Relaxed point defects in SnGeTi2Ru4 (P4/mmm)

Each is one defect in a periodic cell, named by the atoms that it adds and removes. Nearby atoms may have rearranged, and its site needn't be the most stable one. Unless it was free, the lattice is the bulk crystal's, which may come from another functional.

One interstitial Sn atom (Ge8Ru32Sn9Ti16, charge -3, atomic moments summing to 3 μB), loosely relaxed in r2SCAN:
65
Lattice="0 8.6863 -6.1623 8.6863 0 -6.1623 -8.6863 0 -6.1623" pbc="T T T"
Ti -0.087 8.61 -15.497
Ru -0.087 6.462 -13.955
Ru 2.001 8.334 -14.005
Ru -2.192 8.671 -13.948
Ti -2.174 6.509 -12.354
Ti 2.147 6.515 -12.359
Sn 0.002 4.327 -12.342
Sn -4.35 8.678 -12.35
Sn -0.023 8.666 -12.343
Ru -0.35 2.169 -10.825
Ru 2.217 4.563 -10.806
Ru -4.329 6.497 -10.764
Ru -0.028 6.517 -10.752
Ru 4.357 6.558 -10.797
Ru -6.515 8.452 -10.84
Ru 6.451 8.645 -10.79
Ru -4.302 2.164 -10.688
Ru -6.513 4.388 -10.714
Ru -2.2 4.398 -10.748
Ru 2.154 8.626 -10.679
Sn 2.004 2.19 -10.067
Ti -4.319 4.376 -9.261
Ti -0.022 4.351 -9.302
Ti 4.407 4.418 -9.321
Ti 8.643 4.369 -9.268
Ge -6.538 6.438 -9.314
Ge -2.193 6.533 -9.273
Ge 6.502 6.516 -9.302
Ti 4.358 8.648 -9.276
Ti -0.046 8.651 -9.256
Ti 4.278 0.039 -9.249
Ge -6.526 2.16 -9.177
Ge -2.195 2.165 -9.227
Ge 2.172 6.499 -9.24
Ru 4.653 2.346 -7.869
Ge 2.434 1.885 -7.808
Ru -0.039 2.128 -7.81
Ru -4.314 2.164 -7.792
Ru -2.162 4.345 -7.785
Ru -6.531 4.352 -7.812
Ru 2.204 4.36 -7.816
Ru 6.552 4.422 -7.79
Ru -4.334 6.524 -7.789
Ru -0.015 6.496 -7.781
Ru 4.356 6.516 -7.785
Ru 2.159 8.636 -7.797
Ru -2.198 8.676 -7.788
Ti -6.531 2.164 -6.485
Sn 4.27 0.053 -6.245
Ti -2.147 2.169 -6.219
Ti 6.473 2.19 -6.217
Sn 0.032 4.295 -6.213
Sn 4.344 4.346 -6.175
Sn -4.347 4.365 -6.225
Ti -2.195 6.533 -6.197
Ti 2.169 6.454 -6.231
Ti 2.154 2.162 -5.606
Ru -4.212 2.204 -4.675
Ru -2.183 0.006 -4.598
Ru -0.074 2.149 -4.564
Ru -2.157 4.366 -4.645
Ru -0.044 6.479 -4.649
Ge -2.125 2.19 -3.157
Ru -0.027 2.168 -1.652
Sn -0.022 0.007 -0.035

One interstitial Ge atom (Ge9Ru32Sn8Ti16, charge +2), loosely relaxed in r2SCAN:
65
Lattice="0 8.6863 -6.1623 8.6863 0 -6.1623 -8.6863 0 -6.1623" pbc="T T T"
Ru -0.022 6.513 -16.922
Ru -2.173 8.668 -16.92
Ti -0.038 8.649 -15.434
Ru -0.019 6.515 -13.941
Ru 2.171 8.536 -13.92
Ru -2.173 8.666 -13.943
Sn -0.018 4.343 -12.374
Ti -2.181 6.506 -12.356
Ti 2.163 6.507 -12.35
Sn -4.344 8.668 -12.373
Sn -0.006 8.681 -12.334
Sn 4.342 8.667 -12.328
Ru -0.151 2.172 -10.789
Ru -2.183 4.346 -10.76
Ru 6.497 4.345 -10.758
Ru 2.154 4.474 -10.785
Ru -4.341 6.503 -10.762
Ru -0.022 6.507 -10.763
Ru 4.344 6.495 -10.76
Ru -6.514 8.54 -10.784
Ru -2.179 8.667 -10.76
Ru -4.324 2.157 -10.727
Ru -6.528 4.365 -10.724
Ru 2.167 8.649 -10.724
Ge 2.155 2.163 -10.351
Ge -2.199 2.164 -9.268
Ti -4.32 4.367 -9.268
Ti -0.043 4.367 -9.271
Ti 4.361 4.36 -9.27
Ti 8.643 4.367 -9.269
Ge -6.523 6.487 -9.268
Ge -2.18 6.506 -9.269
Ge 2.162 6.525 -9.27
Ge 6.506 6.506 -9.269
Ti -4.32 8.644 -9.271
Ti -0.043 8.643 -9.269
Ti 4.367 8.643 -9.27
Ge 2.169 2.162 -8.173
Ru -4.322 2.158 -7.809
Ru -0.145 2.172 -7.755
Ru 4.477 2.153 -7.753
Ru -2.183 4.344 -7.779
Ru 6.495 4.344 -7.781
Ru -6.53 4.361 -7.813
Ru 2.151 4.474 -7.757
Ru -4.339 6.504 -7.776
Ru -0.021 6.507 -7.777
Ru 4.347 6.497 -7.778
Ru 2.166 8.647 -7.813
Ru -2.18 8.664 -7.779
Ti -6.522 2.161 -6.572
Ti -2.18 2.163 -6.188
Ti 6.504 2.162 -6.187
Sn -4.356 4.331 -6.206
Sn -0.019 4.342 -6.166
Sn 4.329 4.33 -6.17
Ti -2.18 6.506 -6.181
Ti 2.163 6.505 -6.187
Sn -0.006 8.679 -6.206
Ti 2.159 2.164 -5.796
Ru -4.219 2.152 -4.625
Ru -0.041 2.166 -4.565
Ge -2.164 2.162 -3.108
Ge 2.162 2.162 -3.104
Ru -0.038 2.167 -1.648

One interstitial Ge atom (Ge9Ru32Sn8Ti16, charge -2), loosely relaxed in r2SCAN:
65
Lattice="0 8.6863 -6.1623 8.6863 0 -6.1623 -8.6863 0 -6.1623" pbc="T T T"
Ru -0.002 6.508 -13.94
Ru 2.187 8.558 -13.909
Ru -2.181 8.682 -13.943
Sn -0.018 4.356 -12.362
Ti -2.172 6.516 -12.359
Sn -4.332 8.669 -12.361
Sn 0.06 0.06 -12.286
Ti 2.166 6.489 -12.327
Sn 4.352 8.667 -12.328
Ru 6.497 4.337 -10.759
Ru -2.214 4.414 -10.752
Ru -4.273 6.469 -10.754
Ru -0.01 6.529 -10.757
Ru 4.334 6.495 -10.761
Ru 8.64 6.517 -10.762
Ru 6.518 8.646 -10.759
Ru -2.157 8.68 -10.754
Ru -4.34 2.156 -10.736
Ru -0.33 2.319 -10.742
Ru -6.529 4.348 -10.733
Ru 2.164 4.398 -10.738
Ru -6.368 8.349 -10.739
Ru 2.171 8.654 -10.738
Ge 1.946 1.941 -10.48
Ti 0.016 0.018 -9.322
Ti 4.348 4.348 -9.276
Ti -4.319 4.367 -9.265
Ti -0.052 4.393 -9.259
Ti 8.644 4.372 -9.276
Ge 2.165 6.504 -9.279
Ge 6.515 6.515 -9.262
Ti -4.295 8.635 -9.26
Ti 4.37 8.644 -9.276
Ti -0.03 8.657 -9.257
Ge -2.232 2.177 -9.246
Ge -6.511 6.452 -9.243
Ge -2.168 6.52 -9.247
Ge 2.197 2.193 -8.315
Ru -4.312 2.154 -7.81
Ru -6.533 4.37 -7.813
Ru -2.195 4.351 -7.755
Ru 6.5 4.354 -7.789
Ru -4.334 6.493 -7.751
Ru 4.356 6.501 -7.787
Ru 2.167 8.645 -7.835
Ru -2.147 8.679 -7.75
Ru -0.124 2.191 -7.743
Ru 4.461 2.158 -7.738
Ru 2.157 4.455 -7.746
Ru -0.007 6.543 -7.748
Ti -6.527 2.157 -6.622
Sn -0.001 0.001 -6.193
Ti -2.197 2.167 -6.166
Ti 6.502 2.179 -6.187
Sn -4.373 4.313 -6.183
Sn 4.334 4.334 -6.174
Sn -0.018 4.353 -6.166
Ti -2.168 6.518 -6.174
Ti 2.177 6.501 -6.189
Ti 2.152 2.153 -5.873
Ru -4.289 2.164 -4.577
Ru -0.035 2.171 -4.58
Ge -2.182 2.167 -3.114
Ge 2.165 2.165 -3.142
Ru -0.04 2.169 -1.668

One interstitial Ge atom (Ge9Ru32Sn8Ti16, charge -4), loosely relaxed in r2SCAN:
65
Lattice="0 8.6863 -6.1623 8.6863 0 -6.1623 -8.6863 0 -6.1623" pbc="T T T"
Ti -0.23 8.454 -15.41
Ru -0.006 6.464 -13.914
Ru 2.202 8.601 -13.911
Ru -2.221 8.675 -13.916
Ti 2.137 2.137 -12.264
Sn -0.031 4.339 -12.337
Sn 4.3 4.3 -12.302
Ti -2.195 6.49 -12.322
Ti 2.153 6.495 -12.337
Sn 4.337 8.65 -12.339
Sn -4.346 8.653 -12.338
Sn 0.037 0.036 -12.232
Ru -2.271 4.381 -10.77
Ru 2.103 4.386 -10.766
Ru -4.304 6.411 -10.775
Ru -0.033 6.532 -10.772
Ru 4.312 6.524 -10.762
Ru 8.642 6.452 -10.752
Ru -2.151 8.656 -10.77
Ru 2.159 8.669 -10.758
Ru -0.326 2.323 -10.748
Ru -6.361 8.363 -10.743
Ru 6.455 8.644 -10.749
Ge 1.416 1.417 -9.574
Ti -4.374 4.311 -9.267
Ti -0.109 4.412 -9.256
Ti 4.535 4.534 -9.266
Ge -2.19 6.495 -9.256
Ge 6.496 6.495 -9.256
Ge 2.128 6.581 -9.274
Ti -4.271 8.576 -9.257
Ge -2.28 2.178 -9.239
Ge -6.507 6.406 -9.239
Ti -0.007 8.677 -9.246
Ge 2.891 2.885 -8.94
Ru 4.631 1.98 -7.767
Ru -4.362 2.146 -7.752
Ru -6.54 4.321 -7.756
Ru 6.537 4.346 -7.764
Ru 1.98 4.625 -7.77
Ru 4.351 6.536 -7.762
Ru -0.082 2.202 -7.745
Ru -2.23 4.333 -7.743
Ru -4.347 6.456 -7.742
Ru -0.075 6.577 -7.738
Ru -2.109 8.607 -7.743
Ti 2.17 2.166 -6.251
Sn 4.269 4.266 -6.282
Sn 0.005 0.002 -6.212
Ti -2.19 2.151 -6.175
Ti 6.494 2.152 -6.176
Sn -0.034 4.335 -6.176
Ti -2.185 6.499 -6.19
Ti 2.154 6.493 -6.175
Ru -4.3 2.1 -4.608
Ru -0.018 2.156 -4.599
Ru 4.277 2.158 -4.593
Ru -2.16 4.314 -4.598
Ru 2.162 4.279 -4.589
Ti 4.293 0.009 -3.094
Ge -2.102 2.126 -3.112
Ge 2.153 2.151 -3.093
Ti 0.011 4.292 -3.095
Ru 2.143 0.022 -1.6
Ru 0.027 2.144 -1.597

Ru in place of one Sn atom (Ge8Ru33Sn7Ti16, charge -2, atomic moments summing to 2 μB), relaxed in r2SCAN:
64
Lattice="0 8.6863 -6.1623 8.6863 0 -6.1623 -8.6863 0 -6.1623" pbc="T T T"
Ru 2.149 8.681 -16.86
Ru -0.006 6.516 -16.839
Ru -2.165 8.684 -16.848
Ti -0.007 8.68 -15.452
Ru -0.006 6.499 -13.9
Ru -2.189 8.68 -13.905
Ru 2.174 8.68 -13.907
Sn -0.006 4.309 -12.329
Ti -2.178 6.509 -12.328
Ti 2.167 6.507 -12.328
Sn -4.378 8.68 -12.329
Sn -0.007 8.68 -12.329
Sn 4.366 8.675 -12.329
Ru -0.007 6.497 -10.758
Ru -2.188 8.682 -10.753
Ru 2.175 8.682 -10.751
Ru -0.009 2.144 -10.708
Ru -4.342 2.161 -10.742
Ru 4.329 2.166 -10.741
Ru -6.527 4.347 -10.738
Ru -2.178 4.325 -10.743
Ru 2.169 4.329 -10.74
Ru 6.51 4.344 -10.733
Ru -4.364 6.51 -10.743
Ru 4.343 6.507 -10.737
Ti -0.007 4.332 -9.254
Ge -2.193 6.496 -9.271
Ge 2.179 6.497 -9.269
Ge -2.188 2.178 -9.231
Ge 2.174 2.177 -9.229
Ti -4.35 4.336 -9.247
Ti 4.336 4.336 -9.248
Ge -6.508 6.497 -9.226
Ge 6.493 6.496 -9.225
Ti -4.352 8.68 -9.249
Ti -0.006 8.679 -9.207
Ti 4.335 8.68 -9.246
Ru -4.356 2.167 -7.755
Ru 4.346 2.162 -7.752
Ru -6.519 4.327 -7.755
Ru -2.178 4.342 -7.762
Ru 2.158 4.345 -7.758
Ru 6.508 4.324 -7.752
Ru -4.342 6.509 -7.759
Ru -0.004 6.516 -7.82
Ru 4.324 6.511 -7.752
Ru -2.165 8.682 -7.808
Ru 2.148 8.679 -7.799
Ru -0.006 2.175 -7.743
Ti -6.613 2.069 -6.166
Ti 6.594 2.072 -6.166
Ti -2.18 2.168 -6.166
Ti 2.166 2.166 -6.166
Sn -4.343 4.341 -6.167
Sn 4.33 4.338 -6.167
Sn -0.01 4.366 -6.167
Ti -2.058 6.624 -6.167
Ti 2.057 6.607 -6.167
Ru -0.018 8.643 -6.167
Ru -0.008 2.173 -4.589
Ge -2.188 2.178 -3.102
Ge 2.174 2.176 -3.103
Ti -0.007 4.332 -3.079
Ru -0.008 2.144 -1.624

Ru in place of one Sn atom (Ge8Ru33Sn7Ti16, charge -1, atomic moments summing to 1.1 μB), relaxed in r2SCAN:
64
Lattice="0 8.6863 -6.1623 8.6863 0 -6.1623 -8.6863 0 -6.1623" pbc="T T T"
Ru -0.012 6.511 -16.865
Ru -2.17 8.678 -16.878
Ti -0.007 8.679 -15.471
Ru -0.006 6.504 -13.911
Ru -2.183 8.68 -13.916
Ru 2.167 8.679 -13.915
Sn -0.009 4.323 -12.329
Ti -2.177 6.509 -12.328
Ti 2.167 6.506 -12.328
Sn -4.362 8.677 -12.329
Sn -0.008 8.679 -12.329
Sn 4.346 8.679 -12.329
Ru 2.155 0.001 -10.717
Ru -0.003 2.149 -10.723
Ru -4.342 2.162 -10.742
Ru 4.33 2.163 -10.74
Ru -6.525 4.347 -10.738
Ru -2.179 4.328 -10.742
Ru 2.166 4.331 -10.741
Ru 6.511 4.341 -10.734
Ru -4.363 6.51 -10.741
Ru -0.008 6.502 -10.746
Ru 4.342 6.509 -10.739
Ru -2.182 8.681 -10.741
Ru 2.168 8.681 -10.742
Ti -0.007 4.332 -9.252
Ti 4.336 4.337 -9.251
Ge -2.193 6.497 -9.264
Ge 2.175 6.501 -9.26
Ge -2.184 2.174 -9.24
Ge 2.173 2.177 -9.233
Ti -4.35 4.337 -9.243
Ge -6.511 6.501 -9.235
Ge 6.493 6.497 -9.231
Ti -4.351 8.681 -9.247
Ti -0.007 8.678 -9.187
Ti 4.336 8.681 -9.247
Ru -4.355 2.164 -7.755
Ru -0.007 2.167 -7.752
Ru 4.346 2.164 -7.753
Ru -6.522 4.33 -7.755
Ru -2.177 4.34 -7.761
Ru 2.16 4.345 -7.758
Ru 6.507 4.326 -7.754
Ru -4.344 6.511 -7.757
Ru -0.011 6.51 -7.794
Ru 4.326 6.511 -7.754
Ru -2.17 8.677 -7.779
Ti -6.598 2.088 -6.167
Ti 6.589 2.084 -6.166
Ti -2.181 2.169 -6.166
Ti 2.164 2.166 -6.166
Sn -4.344 4.339 -6.167
Sn -0.007 4.348 -6.167
Sn 4.331 4.339 -6.167
Ti -2.081 6.6 -6.166
Ti 2.066 6.601 -6.167
Ru -0.008 8.651 -6.167
Ru -0.009 2.166 -4.58
Ge -2.184 2.173 -3.093
Ge 2.174 2.177 -3.1
Ti -0.007 4.332 -3.081
Ru 2.155 0 -1.618
Ru -0.002 2.149 -1.609

Ru in place of one Sn atom (Ge8Ru33Sn7Ti16, charge -3, atomic moments summing to 1 μB), loosely relaxed in r2SCAN:
64
Lattice="0 8.6863 -6.1623 8.6863 0 -6.1623 -8.6863 0 -6.1623" pbc="T T T"
Ru -0.009 6.536 -16.752
Ru -2.151 8.679 -16.809
Ge -2.201 6.49 -15.36
Ge 2.183 6.497 -15.372
Ru -0.006 6.49 -13.868
Ru -2.199 8.685 -13.885
Ru 2.186 8.684 -13.888
Sn -0.008 4.282 -12.329
Ti -2.183 6.507 -12.328
Ti 2.172 6.507 -12.328
Sn -4.404 8.674 -12.329
Sn 4.398 8.671 -12.329
Ru -0.008 6.488 -10.79
Ru 2.188 8.685 -10.769
Ru 2.134 -0.001 -10.673
Ru -0.006 2.122 -10.694
Ru -4.337 2.158 -10.743
Ru 4.323 2.166 -10.742
Ru -2.182 4.318 -10.749
Ru 2.173 4.324 -10.747
Ru 6.512 4.346 -10.728
Ru -6.53 4.351 -10.734
Ru -4.374 6.51 -10.743
Ru 4.353 6.507 -10.733
Ti -0.007 4.33 -9.266
Ge -2.2 6.49 -9.298
Ge 2.184 6.497 -9.286
Ti -4.353 8.68 -9.252
Ti -0.005 0.001 -9.245
Ge -2.187 2.179 -9.224
Ge 2.175 2.18 -9.221
Ti -4.35 4.335 -9.248
Ti 4.336 4.335 -9.247
Ti 8.679 4.331 -9.23
Ti 4.334 8.68 -9.243
Ru -0.007 6.535 -7.908
Ru -4.361 2.167 -7.752
Ru 4.351 2.16 -7.752
Ru -2.175 4.345 -7.767
Ru 2.154 4.349 -7.762
Ru -4.332 6.509 -7.763
Ru 4.314 6.511 -7.753
Ru -2.151 8.677 -7.848
Ru 2.133 8.684 -7.824
Ru -0.006 2.192 -7.73
Ru -6.515 4.323 -7.749
Ru 6.504 4.316 -7.747
Sn -0.005 0.002 -6.166
Ti 6.617 2.034 -6.167
Ti -6.622 2.06 -6.167
Ti -2.181 2.175 -6.166
Ti 2.168 2.174 -6.166
Sn -4.333 4.347 -6.167
Sn 4.322 4.34 -6.167
Sn -0.01 4.418 -6.167
Ti -1.999 6.648 -6.167
Ti 1.982 6.637 -6.167
Ru -0.029 8.575 -6.168
Ru -2.198 0 -4.61
Ru -0.008 2.192 -4.603
Ti -0.004 0.001 -3.088
Ge -2.187 2.179 -3.109
Ge 2.175 2.18 -3.111
Ru -0.005 2.123 -1.638

Ru in place of one Ge atom (Ge7Ru33Sn8Ti16, charge +2), relaxed in r2SCAN:
64
Lattice="0 8.6863 -6.1623 8.6863 0 -6.1623 -8.6863 0 -6.1623" pbc="T T T"
Ru -0.01 6.506 -16.898
Ru -2.179 8.68 -16.897
Ru 2.174 8.65 -16.872
Ti -0.016 8.672 -15.41
Ru -0.007 6.51 -13.915
Ru 2.175 8.642 -13.95
Ru -2.182 8.68 -13.917
Sn -0.008 4.335 -12.33
Sn 4.329 4.33 -12.323
Ti -2.18 6.509 -12.335
Ti 2.164 6.508 -12.324
Ti 6.507 6.509 -12.321
Sn -4.353 8.681 -12.329
Sn 4.335 8.679 -12.324
Sn 8.684 8.685 -12.323
Ti 2.164 2.165 -12.238
Ru -4.36 2.164 -10.744
Ru -0.033 2.174 -10.71
Ru 4.364 2.154 -10.711
Ru -6.524 4.329 -10.742
Ru -2.182 4.335 -10.74
Ru 6.508 4.337 -10.734
Ru 2.154 4.363 -10.709
Ru -4.354 6.505 -10.741
Ru -0.007 6.511 -10.742
Ru 4.334 6.507 -10.736
Ru -2.177 8.682 -10.739
Ge -2.212 2.166 -9.248
Ru 2.163 2.166 -9.211
Ti -4.359 4.33 -9.245
Ti 4.343 4.345 -9.248
Ti -0.035 4.364 -9.249
Ge -6.522 6.476 -9.248
Ge -2.181 6.508 -9.243
Ge 2.162 6.541 -9.248
Ge 6.506 6.508 -9.243
Ti -4.326 8.653 -9.249
Ru -4.36 2.165 -7.752
Ru -0.05 2.179 -7.784
Ru 4.373 2.153 -7.786
Ru -6.525 4.328 -7.753
Ru -2.185 4.333 -7.752
Ru 6.505 4.335 -7.755
Ru 2.149 4.378 -7.787
Ru -0.005 6.512 -7.75
Ru 4.334 6.509 -7.753
Ru -2.177 8.682 -7.751
Ru -4.354 6.505 -7.749
Ti 2.163 2.167 -6.258
Sn -0.003 0 -6.169
Ti -2.18 2.166 -6.162
Ti 6.508 2.166 -6.161
Sn -0.009 4.338 -6.163
Sn 4.328 4.331 -6.169
Ti 2.164 6.51 -6.162
Ru 2.164 0.003 -4.58
Ru 0 2.165 -4.581
Ti -0.001 0 -3.082
Ti 4.33 -0.001 -3.083
Ge -2.147 2.164 -3.085
Ge 2.163 2.165 -3.084
Ti -0.003 4.332 -3.083
Ru 2.163 0.002 -1.592
Ru 0.001 2.166 -1.589

Ru in place of one Ge atom (Ge7Ru33Sn8Ti16, charge -2, atomic moments summing to 2 μB), relaxed in r2SCAN:
64
Lattice="0 8.6863 -6.1623 8.6863 0 -6.1623 -8.6863 0 -6.1623" pbc="T T T"
Ru -0.011 6.504 -16.901
Ru -2.181 8.679 -16.899
Ru -0.008 6.505 -13.915
Ru 2.147 8.61 -13.904
Ru -2.183 8.677 -13.917
Sn 0.005 4.337 -12.32
Sn -4.334 4.353 -12.312
Ti -2.173 6.514 -12.328
Ti 2.171 6.514 -12.326
Sn -0.011 8.676 -12.312
Ti 2.17 2.172 -12.185
Ru -0.075 2.148 -10.751
Ru -4.353 2.171 -10.737
Ru -6.514 4.334 -10.734
Ru -2.166 4.347 -10.729
Ru 2.194 4.419 -10.75
Ru 6.524 4.352 -10.737
Ru -4.342 6.519 -10.731
Ru -0.006 6.508 -10.731
Ru 4.349 6.523 -10.739
Ru -6.538 8.611 -10.75
Ru -2.178 8.684 -10.729
Ti 0.028 0.027 -9.246
Ti 4.279 0.062 -9.245
Ge -2.211 2.171 -9.245
Ru 2.171 2.171 -9.246
Ti -4.346 4.341 -9.245
Ti 0.062 4.28 -9.245
Ti 4.313 4.315 -9.246
Ge -6.516 6.476 -9.246
Ge -2.173 6.514 -9.245
Ge 6.513 6.514 -9.245
Ge 2.17 6.553 -9.245
Ru -4.352 2.173 -7.755
Ru -6.516 4.333 -7.756
Ru -2.168 4.345 -7.762
Ru 6.522 4.35 -7.754
Ru -4.34 6.52 -7.76
Ru -0.003 6.51 -7.76
Ru 4.352 6.525 -7.752
Ru -2.179 8.682 -7.762
Ru -0.074 2.149 -7.741
Ru 4.417 2.194 -7.74
Ru 2.193 4.418 -7.742
Ti 2.171 2.171 -6.307
Sn -4.351 0.006 -6.158
Sn 4.336 0.005 -6.171
Ti -2.172 2.171 -6.164
Ti 6.514 2.171 -6.164
Sn 0.005 4.336 -6.171
Sn -4.334 4.352 -6.179
Ti -2.173 6.514 -6.162
Ti 2.171 6.514 -6.164
Sn -0.011 8.676 -6.179
Ru 2.17 0.009 -4.573
Ru -4.271 2.193 -4.588
Ru 0.006 2.169 -4.574
Ti 0.001 0.002 -3.083
Ti 4.341 0.001 -3.083
Ge -2.135 2.171 -3.084
Ge 2.17 2.171 -3.083
Ti 0 4.341 -3.083
Ru 2.169 0.008 -1.594
Ru 0.008 2.171 -1.592

Ru in place of one Ge atom (Ge7Ru33Sn8Ti16, charge -4, atomic moments summing to 2.1 μB), relaxed in r2SCAN:
64
Lattice="0 8.6863 -6.1623 8.6863 0 -6.1623 -8.6863 0 -6.1623" pbc="T T T"
Ru -0.014 6.502 -16.898
Ru -2.182 8.676 -16.896
Ru -0.011 6.504 -13.918
Ru 2.171 8.57 -13.914
Ru -2.184 8.673 -13.92
Sn 0.003 0.002 -12.318
Sn 0.001 4.342 -12.322
Sn 4.338 4.339 -12.318
Ti -2.172 6.515 -12.327
Ti 2.171 6.514 -12.326
Ti 2.17 2.172 -12.127
Ru -4.36 2.172 -10.739
Ru -0.111 2.174 -10.744
Ru -6.514 4.328 -10.735
Ru -2.182 4.355 -10.735
Ru 6.525 4.355 -10.734
Ru 2.168 4.455 -10.74
Ru -4.335 6.504 -10.737
Ru -0.013 6.524 -10.737
Ru 4.352 6.524 -10.736
Ru -6.512 8.575 -10.737
Ru -2.162 8.677 -10.735
Ti 0.055 0.057 -9.245
Ti 4.292 0.051 -9.244
Ge -2.233 2.171 -9.246
Ru 2.17 2.171 -9.239
Ti -4.346 4.341 -9.245
Ti 0.049 4.292 -9.244
Ti 4.285 4.285 -9.245
Ge -6.516 6.453 -9.246
Ge -2.173 6.514 -9.245
Ge 6.513 6.514 -9.245
Ge 2.171 6.576 -9.247
Ru -4.358 2.173 -7.754
Ru -0.114 2.173 -7.75
Ru -6.516 4.326 -7.755
Ru -2.183 4.352 -7.756
Ru 6.524 4.353 -7.758
Ru 2.169 4.458 -7.754
Ru -4.333 6.504 -7.753
Ru -0.009 6.525 -7.754
Ru 4.355 6.526 -7.755
Ru -2.163 8.674 -7.756
Ru 4.456 2.17 -7.748
Ti 2.171 2.171 -6.37
Sn -4.347 0.002 -6.16
Sn 0.002 0.003 -6.173
Sn 4.339 0.002 -6.17
Ti -2.173 2.171 -6.164
Ti 6.514 2.171 -6.164
Sn 0.003 4.34 -6.17
Sn 4.338 4.34 -6.172
Ti -2.172 6.514 -6.164
Ti 2.171 6.515 -6.164
Ru 2.17 0.016 -4.574
Ru -4.235 2.167 -4.579
Ru 0.012 2.169 -4.575
Ti 0.001 0.001 -3.083
Ti 4.34 0.002 -3.084
Ge -2.112 2.171 -3.084
Ge 2.17 2.171 -3.084
Ti 0.001 4.34 -3.083
Ru 2.169 0.014 -1.594
Ru 0.014 2.171 -1.59

Ru in place of one Ge atom (Ge7Ru33Sn8Ti16, charge -1, atomic moments summing to 1 μB), relaxed in r2SCAN:
64
Lattice="0 8.6863 -6.1623 8.6863 0 -6.1623 -8.6863 0 -6.1623" pbc="T T T"
Ru -0.006 6.515 -16.896
Ru -2.171 8.684 -16.895
Ru -0.004 6.516 -13.919
Ru 2.181 8.624 -13.914
Ru -2.172 8.682 -13.921
Sn -0.006 4.348 -12.335
Ti -2.173 6.515 -12.334
Ti 2.171 6.515 -12.326
Ti 6.514 6.514 -12.319
Sn -4.34 8.682 -12.334
Sn 4.347 8.681 -12.319
Ti 2.171 2.171 -12.196
Ru -4.353 2.17 -10.737
Ru -0.062 2.182 -10.742
Ru -6.516 4.335 -10.734
Ru -2.174 4.347 -10.735
Ru 6.514 4.347 -10.732
Ru 2.16 4.404 -10.74
Ru -4.342 6.512 -10.737
Ru -0.006 6.516 -10.737
Ru 4.345 6.513 -10.734
Ru -6.505 8.623 -10.739
Ru -2.17 8.684 -10.735
Ti 0.043 0.044 -9.246
Ti 4.32 0.021 -9.247
Ge -2.211 2.174 -9.246
Ru 2.17 2.171 -9.246
Ti -4.349 4.338 -9.245
Ti 0.021 4.321 -9.245
Ti 4.299 4.299 -9.246
Ge -6.514 6.476 -9.245
Ge -2.173 6.514 -9.245
Ge 6.514 6.515 -9.245
Ge 2.168 6.552 -9.246
Ru -4.352 2.171 -7.755
Ru -0.063 2.182 -7.751
Ru -6.517 4.334 -7.756
Ru -2.175 4.345 -7.756
Ru 6.512 4.345 -7.759
Ru 2.16 4.405 -7.753
Ru -4.34 6.513 -7.754
Ru -0.003 6.516 -7.754
Ru 4.347 6.514 -7.757
Ru -2.171 8.682 -7.756
Ru 4.403 2.16 -7.75
Ti 2.17 2.172 -6.295
Sn 0.002 0.002 -6.164
Ti -2.172 2.171 -6.164
Ti 6.514 2.171 -6.164
Sn -4.347 4.339 -6.166
Sn -0.005 4.347 -6.157
Sn 4.339 4.34 -6.164
Ti 2.171 6.514 -6.164
Ru 2.171 0.009 -4.573
Ru -4.282 2.161 -4.578
Ru 0.006 2.171 -4.574
Ti 0.004 0.004 -3.083
Ti 4.342 0 -3.083
Ge -2.135 2.169 -3.083
Ge 2.17 2.171 -3.083
Ti -0.001 4.343 -3.083
Ru 2.17 0.007 -1.595
Ru 0.008 2.172 -1.592
Sn 0.002 0.002 -0.003

Ru in place of one Ge atom (Ge7Ru33Sn8Ti16, charge -3, atomic moments summing to 3 μB), relaxed in r2SCAN:
64
Lattice="0 8.6863 -6.1623 8.6863 0 -6.1623 -8.6863 0 -6.1623" pbc="T T T"
Ru -0.012 6.508 -16.896
Ru -2.177 8.678 -16.894
Ru -0.009 6.509 -13.92
Ru 2.17 8.599 -13.897
Ru -2.179 8.676 -13.922
Sn -4.341 4.347 -12.324
Sn -0.004 4.346 -12.331
Ti -2.172 6.514 -12.328
Ti 2.171 6.514 -12.326
Sn -4.341 8.682 -12.331
Sn -0.005 8.682 -12.324
Sn 4.345 8.682 -12.323
Ti 2.17 2.172 -12.177
Ru -0.087 2.171 -10.759
Ru 2.171 4.43 -10.757
Ru -6.515 8.601 -10.756
Ru -4.354 2.171 -10.737
Ru -6.514 4.334 -10.734
Ru -2.175 4.351 -10.732
Ru 6.52 4.353 -10.732
Ru -4.338 6.511 -10.734
Ru -0.01 6.517 -10.734
Ru 4.35 6.52 -10.734
Ru -2.169 8.679 -10.731
Ti 0.056 0.057 -9.246
Ti 4.289 0.053 -9.246
Ge -2.212 2.172 -9.245
Ru 2.171 2.171 -9.246
Ti -4.345 4.341 -9.246
Ti 0.052 4.29 -9.246
Ti 4.285 4.285 -9.246
Ge -6.516 6.475 -9.246
Ge -2.173 6.514 -9.245
Ge 6.513 6.514 -9.245
Ge 2.171 6.554 -9.245
Ru -4.351 2.173 -7.755
Ru -6.516 4.333 -7.757
Ru -2.176 4.349 -7.76
Ru 6.518 4.351 -7.759
Ru -4.336 6.512 -7.757
Ru -0.007 6.518 -7.758
Ru 4.353 6.521 -7.757
Ru -2.171 8.677 -7.759
Ru -0.085 2.172 -7.732
Ru 4.428 2.171 -7.732
Ru 2.169 4.428 -7.735
Ti 2.171 2.171 -6.315
Ti -2.172 2.171 -6.164
Ti 6.514 2.171 -6.164
Sn -4.341 4.346 -6.167
Sn -0.004 4.346 -6.161
Ti -2.172 6.514 -6.163
Ti 2.171 6.514 -6.164
Sn -0.004 8.682 -6.167
Ru 2.17 0.01 -4.572
Ru -4.26 2.17 -4.597
Ru 0.006 2.17 -4.574
Ti 0 0.001 -3.083
Ti 4.341 0.002 -3.083
Ge -2.134 2.171 -3.083
Ge 2.17 2.171 -3.083
Ti 0.001 4.341 -3.083
Ru 2.169 0.008 -1.595
Ru 0.008 2.171 -1.592
